Relaxed surfaces of Ni3Sc (P41212)

Miller indices refer to the conventional cell with roughly a = 9.6 Å, c = 6.7 Å. A slab's termination, or an adsorbate's site, needn't be the most stable one. Unless it was free, the lattice is the bulk crystal's, which may come from another functional.

A (110) slab (72 Ni and 24 Sc atoms, net moment 15.4 μB), relaxed in r2SCAN with the first 36 atoms held:
96
Lattice="6.7231 0 0 0 13.5042 0 0 0 28.317" pbc="T T F"
Sc 5.139 5.185 12.267
Sc 1.584 8.32 12.267
Sc 1.778 1.567 12.52
Sc 4.945 11.937 12.52
Ni 5.89 0.856 13.229
Ni 4.244 2.531 13.236
Ni 2.563 4.219 13.239
Ni 0.867 5.903 13.241
Ni 5.856 7.601 13.241
Ni 4.16 9.285 13.239
Ni 2.479 10.973 13.236
Ni 0.833 12.648 13.229
Ni 3.362 0 14.115
Sc 0.097 3.502 14.202
Sc 6.626 10.002 14.202
Sc 3.362 6.752 14.27
Ni 0.845 0.864 14.932
Ni 2.548 2.528 14.92
Ni 4.209 4.212 14.913
Ni 5.888 5.915 14.906
Ni 0.835 7.589 14.906
Ni 2.514 9.293 14.913
Ni 4.175 10.976 14.92
Ni 5.878 12.641 14.932
Sc 5.042 1.5 15.77
Ni 1.681 5.097 15.77
Ni 5.042 8.407 15.77
Sc 1.681 12.004 15.77
Ni 2.516 0.864 16.607
Ni 0.813 2.528 16.619
Ni 5.875 4.212 16.626
Ni 4.197 5.915 16.633
Ni 2.526 7.589 16.633
Ni 0.848 9.293 16.626
Ni 5.91 10.976 16.619
Ni 4.207 12.641 16.607
Sc 3.362 0 7.587
Sc 6.425 2.782 7.598
Sc 0.298 10.722 7.598
Ni 0.924 0.654 8.186
Ni 2.548 2.548 8.213
Ni 4.236 4.081 8.249
Ni 5.984 5.821 8.204
Ni 0.739 7.683 8.204
Ni 2.487 9.423 8.249
Ni 4.175 10.957 8.213
Ni 5.799 12.85 8.186
Sc 1.651 5.231 8.979
Sc 5.072 8.273 8.979
Ni 4.899 1.6 9.209
Ni 1.825 11.904 9.209
Ni 0.848 2.508 9.848
Ni 4.22 5.871 9.806
Ni 2.504 7.633 9.806
Ni 5.875 10.996 9.848
Ni 2.537 0.831 9.906
Ni 5.929 4.199 9.852
Ni 0.794 9.305 9.852
Ni 4.186 12.673 9.906
Sc 0 0 10.543
Sc 3.423 3.291 10.616
Sc 3.3 10.213 10.616
Ni 0 6.752 10.659
Ni 0.888 4.221 11.525
Ni 2.522 5.907 11.51
Ni 4.201 7.597 11.51
Ni 5.835 9.284 11.525
Ni 4.223 0.847 11.586
Ni 5.933 2.533 11.561
Ni 0.79 10.971 11.561
Ni 2.5 12.658 11.586
Sc 0 6.752 17.306
Ni 0 0 17.392
Sc 3.28 3.487 17.359
Sc 3.443 10.017 17.359
Ni 2.496 5.905 18.21
Ni 4.227 7.6 18.21
Ni 4.209 0.85 18.258
Ni 5.856 2.511 18.273
Ni 0.841 4.23 18.304
Ni 5.882 9.274 18.304
Ni 0.867 10.993 18.273
Ni 2.514 12.654 18.258
Sc 1.577 1.575 19.096
Sc 5.146 11.929 19.096
Sc 5.152 4.955 19.345
Sc 1.571 8.55 19.345
Ni 4.109 2.538 19.837
Ni 2.614 10.966 19.837
Ni 5.888 0.834 19.872
Ni 2.631 4.331 19.913
Ni 0.943 6.063 19.905
Ni 5.78 7.442 19.905
Ni 4.092 9.173 19.913
Ni 0.835 12.67 19.872
Ni 3.362 6.752 20.231

A (110) slab (72 Ni and 24 Sc atoms, net moment 15.5 μB), relaxed in r2SCAN with the first 36 atoms held:
96
Lattice="6.7231 0 0 0 13.5042 0 0 0 27.5306" pbc="T T F"
Ni 4.195 0.856 11.645
Ni 5.841 2.531 11.638
Ni 0.799 4.219 11.636
Ni 2.494 5.903 11.633
Ni 4.229 7.601 11.633
Ni 5.924 9.285 11.636
Ni 0.882 10.973 11.638
Ni 2.529 12.648 11.645
Sc 1.584 1.567 12.354
Sc 5.139 11.937 12.354
Sc 4.945 5.185 12.607
Sc 1.778 8.32 12.607
Ni 5.856 0.849 13.329
Ni 4.16 2.533 13.326
Ni 2.479 4.221 13.324
Ni 0.833 5.896 13.316
Ni 5.89 7.609 13.316
Ni 4.244 9.283 13.324
Ni 2.563 10.971 13.326
Ni 0.867 12.655 13.329
Ni 3.362 6.752 14.202
Sc 6.626 3.25 14.289
Sc 0.097 10.254 14.289
Sc 3.362 0 14.357
Ni 0.835 0.837 14.993
Ni 2.514 2.54 15
Ni 4.175 4.224 15.008
Ni 5.878 5.889 15.019
Ni 0.845 7.616 15.019
Ni 2.548 9.28 15.008
Ni 4.209 10.964 15
Ni 5.888 12.667 14.993
Ni 5.042 1.655 15.857
Sc 1.681 5.252 15.857
Sc 5.042 8.252 15.857
Ni 1.681 11.85 15.857
Sc 0.442 3.919 7.696
Sc 3.362 6.752 7.671
Sc 6.281 9.586 7.696
Ni 3.362 0 7.913
Ni 0.891 0.796 8.254
Ni 2.645 2.462 8.254
Ni 4.134 4.207 8.28
Ni 5.836 6.045 8.26
Ni 0.887 7.46 8.26
Ni 2.589 9.297 8.28
Ni 4.078 11.042 8.254
Ni 5.832 12.708 8.254
Sc 5.16 1.568 9.127
Sc 1.563 11.936 9.127
Ni 1.824 5.178 9.285
Ni 4.899 8.326 9.285
Ni 0.841 2.544 9.889
Ni 5.884 4.219 9.894
Ni 0.839 9.286 9.894
Ni 5.882 10.96 9.889
Ni 2.502 0.863 9.967
Ni 4.196 5.911 9.97
Ni 2.527 7.593 9.97
Ni 4.221 12.641 9.967
Sc 0 6.752 10.616
Sc 3.289 3.46 10.683
Sc 3.434 10.044 10.683
Ni 0 0 10.766
Ni 2.52 0.84 16.738
Ni 0.855 2.541 16.717
Ni 5.914 4.242 16.722
Ni 4.222 5.89 16.713
Ni 2.501 7.614 16.713
Ni 0.81 9.262 16.722
Ni 5.868 10.963 16.717
Ni 4.203 12.664 16.738
Sc 0 0 17.389
Sc 3.453 3.273 17.441
Sc 3.27 10.232 17.441
Ni 0 6.752 17.484
Ni 5.904 2.515 18.331
Ni 0.819 10.989 18.331
Ni 4.217 0.845 18.365
Ni 0.885 4.224 18.363
Ni 2.521 5.893 18.357
Ni 4.202 7.611 18.357
Ni 5.839 9.281 18.363
Ni 2.506 12.659 18.365
Sc 5.142 5.182 19.19
Sc 1.581 8.322 19.19
Sc 1.685 1.701 19.386
Sc 5.038 11.804 19.386
Ni 5.915 0.825 19.942
Ni 4.214 2.573 19.937
Ni 2.582 4.205 19.946
Ni 4.141 9.299 19.946
Ni 2.509 10.931 19.937
Ni 0.809 12.679 19.942
Ni 0.832 5.915 19.957
Ni 5.891 7.589 19.957

A (100) slab (72 Ni and 24 Sc atoms, net moment 14.7 μB), relaxed in r2SCAN:
96
Lattice="6.7231 0 0 0 9.5489 0 0 0 34.0009" pbc="T T F"
Ni 0.681 1.093 7.632
Ni 4.456 3.619 7.596
Sc 5.034 0.996 8.519
Ni 2.581 2.362 8.634
Sc 5.089 6.201 8.57
Ni 2.65 4.797 8.722
Sc 0.178 3.554 8.786
Ni 2.487 7.171 8.779
Ni 2.432 9.514 8.76
Ni 0.1 8.443 9.038
Ni 0.814 5.954 9.729
Ni 4.233 3.544 9.827
Ni 4.232 8.363 9.769
Ni 0.823 1.228 9.894
Ni 5.832 0.019 11.047
Sc 3.271 1.373 11.027
Ni 5.886 4.797 10.97
Ni 5.86 7.16 10.992
Sc 1.651 8.357 11.008
Ni 5.881 2.383 11.055
Ni 1.626 3.59 11.111
Sc 3.363 5.815 11.121
Ni 4.188 3.581 12.245
Ni 0.843 5.962 12.158
Ni 4.163 8.347 12.206
Ni 0.796 1.201 12.259
Sc 6.7 3.734 13.282
Ni 2.488 0.003 13.438
Ni 2.494 2.39 13.423
Ni 2.518 4.759 13.421
Ni 4.994 5.946 13.369
Ni 2.512 7.166 13.403
Sc 6.593 8.16 13.418
Sc 4.944 1.196 13.599
Ni 0.833 1.19 14.616
Ni 4.225 3.595 14.619
Ni 0.834 5.97 14.607
Ni 4.175 8.347 14.598
Sc 3.452 5.961 15.633
Ni 3.351 1.168 15.832
Ni 5.884 2.404 15.814
Sc 1.77 3.405 15.808
Ni 5.922 4.777 15.808
Ni 5.907 7.161 15.82
Ni 5.866 9.533 15.798
Sc 1.671 8.488 15.935
Ni 0.832 1.199 17.034
Ni 4.244 3.584 17.012
Ni 0.883 5.965 16.989
Ni 4.193 8.35 16.967
Sc 5.033 1.061 18.066
Ni 2.504 0.016 18.203
Ni 2.545 2.388 18.181
Ni 2.56 4.772 18.193
Sc 5.132 6.144 18.193
Ni 2.523 7.145 18.187
Ni 6.713 8.381 18.169
Sc 0.09 3.587 18.368
Ni 0.814 1.202 19.403
Ni 4.195 3.579 19.394
Ni 0.864 5.953 19.382
Ni 4.195 8.359 19.385
Sc 1.582 8.353 20.402
Sc 3.231 1.389 20.583
Ni 5.874 2.383 20.598
Ni 1.632 3.603 20.632
Ni 5.879 4.79 20.579
Ni 5.855 7.159 20.578
Ni 5.85 9.546 20.563
Sc 3.339 5.815 20.719
Ni 4.158 8.347 21.742
Ni 0.802 1.202 21.795
Ni 4.204 3.586 21.843
Ni 0.827 5.968 21.756
Sc 0.002 3.734 22.88
Ni 4.988 5.959 22.89
Ni 2.519 7.166 22.946
Sc 5.013 1.192 22.993
Ni 2.499 2.389 23.009
Ni 2.524 4.752 23.031
Sc 6.633 8.176 22.974
Ni 2.47 9.53 22.953
Ni 4.185 8.321 24.107
Ni 0.871 1.186 24.232
Ni 0.872 6.005 24.174
Ni 4.175 3.595 24.272
Ni 3.461 1.106 24.963
Ni 5.794 0.035 25.241
Ni 5.848 2.378 25.222
Sc 3.539 5.995 25.215
Ni 6.012 4.752 25.279
Sc 1.727 3.348 25.43
Ni 5.942 7.187 25.367
Sc 1.672 8.553 25.482
Ni 1.094 5.93 26.405
Ni 4.043 8.456 26.368

A (001) slab (72 Ni and 24 Sc atoms, net moment 15.2 μB), relaxed in r2SCAN with the first 29 atoms held:
96
Lattice="9.5489 0 0 0 9.5489 0 0 0 28.2493" pbc="T T F"
Ni 1.194 4.776 11.694
Sc 3.585 8.181 12.395
Sc 3.714 3.714 12.492
Ni 8.379 8.379 12.492
Sc 8.181 3.585 12.589
Ni 2.402 1.191 13.325
Ni 4.776 1.194 13.291
Ni 7.161 1.187 13.306
Ni 9.53 1.203 13.338
Ni 2.372 5.965 13.34
Ni 4.793 5.977 13.328
Ni 7.163 5.962 13.36
Ni 9.547 5.968 13.374
Sc 6.143 8.359 14.076
Ni 5.944 3.604 14.173
Sc 1.061 8.488 14.173
Sc 1.19 3.406 14.27
Ni 3.581 0.002 14.972
Ni 8.346 0.019 15.009
Ni 3.587 2.386 14.986
Ni 8.362 2.388 15.041
Ni 3.572 4.756 15.018
Ni 8.358 7.147 15.021
Ni 3.584 7.176 15.006
Ni 8.355 4.773 15.055
Sc 5.964 1.368 15.757
Ni 1.17 1.17 15.854
Sc 5.835 5.835 15.854
Sc 1.368 5.964 15.951
Sc 1.203 3.035 7.715
Sc 1.173 8.754 7.659
Ni 6.003 3.551 7.968
Ni 3.411 0.118 8.345
Ni 3.701 2.399 8.277
Ni 8.275 2.374 8.339
Ni 3.611 4.807 8.299
Ni 8.279 4.803 8.34
Ni 3.4 7.163 8.296
Ni 8.497 0.077 8.379
Ni 8.513 7.1 8.358
Sc 5.97 1.054 8.862
Sc 5.813 6.017 9.079
Ni 1.15 1.199 9.317
Sc 1.346 5.945 9.256
Ni 7.161 8.342 9.878
Ni 4.731 8.37 9.872
Ni 0.001 3.598 9.968
Ni 2.397 3.586 9.963
Ni 4.759 3.61 9.977
Ni 7.184 3.593 10.008
Ni 0.009 8.337 10.026
Ni 2.377 8.353 10
Sc 3.465 1.214 10.729
Sc 8.434 1.083 10.83
Ni 3.603 5.915 10.798
Sc 8.336 6.11 10.897
Ni 5.959 2.37 11.622
Ni 5.974 4.804 11.649
Ni 5.953 7.173 11.589
Ni 5.967 9.546 11.56
Ni 1.185 2.414 11.66
Ni 1.18 7.158 11.698
Ni 1.193 9.531 11.675
Ni 4.763 8.352 16.641
Ni 4.75 3.577 16.738
Ni 0.029 8.357 16.675
Ni 2.398 8.364 16.666
Ni 7.146 8.355 16.665
Ni 2.378 3.602 16.754
Ni 7.174 3.581 16.768
Ni 9.54 3.585 16.768
Sc 8.492 1.11 17.509
Sc 3.437 1.21 17.453
Ni 3.632 5.978 17.529
Sc 8.351 6.085 17.607
Ni 5.952 0.004 18.269
Ni 5.933 7.16 18.3
Ni 1.214 9.538 18.341
Ni 1.179 2.403 18.429
Ni 5.957 2.384 18.427
Ni 1.15 4.8 18.449
Ni 5.957 4.784 18.428
Ni 1.187 7.172 18.366
Ni 8.498 8.384 18.999
Sc 3.575 3.752 19.227
Sc 3.517 8.222 19.17
Sc 8.403 3.579 19.447
Ni 7.237 1.079 19.882
Ni 2.48 1.186 19.922
Ni 4.779 1.034 19.955
Ni 9.529 1.055 19.95
Ni 2.408 5.983 19.995
Ni 4.763 6.121 20.003
Ni 7.195 6.051 19.96
Ni 9.483 6.132 19.986
Sc 6.536 8.351 20.607

A (101) slab (72 Ni and 24 Sc atoms, net moment 16.4 μB), relaxed in r2SCAN with the first 36 atoms held:
96
Lattice="9.5489 0 0 0 11.6783 0 0 0 25.2498" pbc="T T F"
Ni 1.187 0.419 10.872
Ni 5.962 0.448 10.918
Sc 8.359 1.695 10.916
Ni 3.604 1.913 10.881
Ni 3.587 6.289 10.917
Ni 8.362 6.256 10.873
Ni 8.379 10.633 10.909
Sc 3.585 10.851 10.874
Ni 2.402 8.223 11.587
Ni 4.776 8.24 11.616
Ni 7.161 8.237 11.601
Ni 9.53 8.206 11.583
Sc 1.19 5.867 12.09
Sc 1.368 2.808 12.188
Sc 5.835 2.97 12.193
Ni 8.355 4.298 12.234
Ni 3.572 4.333 12.255
Ni 5.944 5.761 12.283
Ni 1.203 10.178 12.263
Ni 5.968 10.185 12.303
Ni 0.019 0.43 12.947
Ni 2.388 0.436 12.982
Ni 4.773 0.449 12.991
Ni 7.147 0.427 12.964
Ni 8.358 2.377 13.629
Sc 8.181 6.689 13.567
Ni 1.191 8.192 13.646
Ni 5.965 8.224 13.641
Sc 8.488 9.777 13.567
Ni 3.584 2.361 13.658
Sc 3.714 6.639 13.72
Sc 3.406 9.727 13.721
Ni 2.372 4.311 14.323
Ni 4.793 4.308 14.34
Ni 7.163 4.302 14.305
Ni 9.547 4.288 14.297
Ni 4.804 8.063 7.64
Ni 7.136 8.051 7.604
Ni 0.04 8.158 7.594
Ni 2.345 8.166 7.633
Sc 8.362 2.702 8.087
Ni 1.175 4.389 8.167
Ni 6.027 4.523 8.15
Sc 3.354 5.903 8.22
Sc 8.577 5.896 8.182
Ni 3.609 10.112 8.237
Ni 8.342 10.108 8.216
Sc 3.572 2.66 8.361
Ni 2.391 0.357 8.87
Ni 4.771 0.396 8.892
Ni 7.198 0.407 8.9
Ni 9.505 0.368 8.888
Ni 1.155 2.346 9.425
Ni 6.001 2.389 9.418
Sc 6.084 9.738 9.442
Ni 1.184 6.802 9.527
Sc 1.094 9.622 9.507
Ni 3.583 8.245 9.598
Ni 8.348 8.219 9.581
Sc 5.966 6.675 9.718
Ni 4.741 4.31 10.143
Ni 2.39 4.299 10.173
Ni 7.198 4.284 10.16
Ni 9.547 4.286 10.166
Ni 8.356 0.368 15.014
Ni 1.2 6.247 14.987
Ni 5.973 6.258 15.019
Ni 1.14 10.594 15.002
Ni 3.6 0.461 15.072
Sc 1.135 1.762 15.057
Sc 6.08 1.956 15.098
Sc 5.966 10.616 15.085
Ni 0.003 8.167 15.718
Ni 2.374 8.243 15.685
Ni 7.175 8.177 15.719
Ni 4.747 8.255 15.681
Ni 8.434 2.805 16.158
Ni 3.601 5.828 16.179
Ni 1.196 4.331 16.382
Ni 5.913 4.4 16.44
Sc 8.349 5.508 16.45
Ni 8.333 10.089 16.461
Ni 3.615 10.22 16.503
Sc 3.581 3.106 16.617
Ni 0.003 0.422 16.983
Ni 7.172 0.399 17.039
Ni 2.386 0.548 17.053
Ni 4.821 0.515 17.094
Ni 5.987 9.646 17.331
Sc 1.193 9.833 17.508
Ni 1.016 2.41 17.558
Ni 6.183 2.445 17.562
Sc 1.554 6.562 17.598
Sc 5.673 6.77 17.611
Ni 8.341 7.933 17.692
Ni 3.552 8.163 17.691
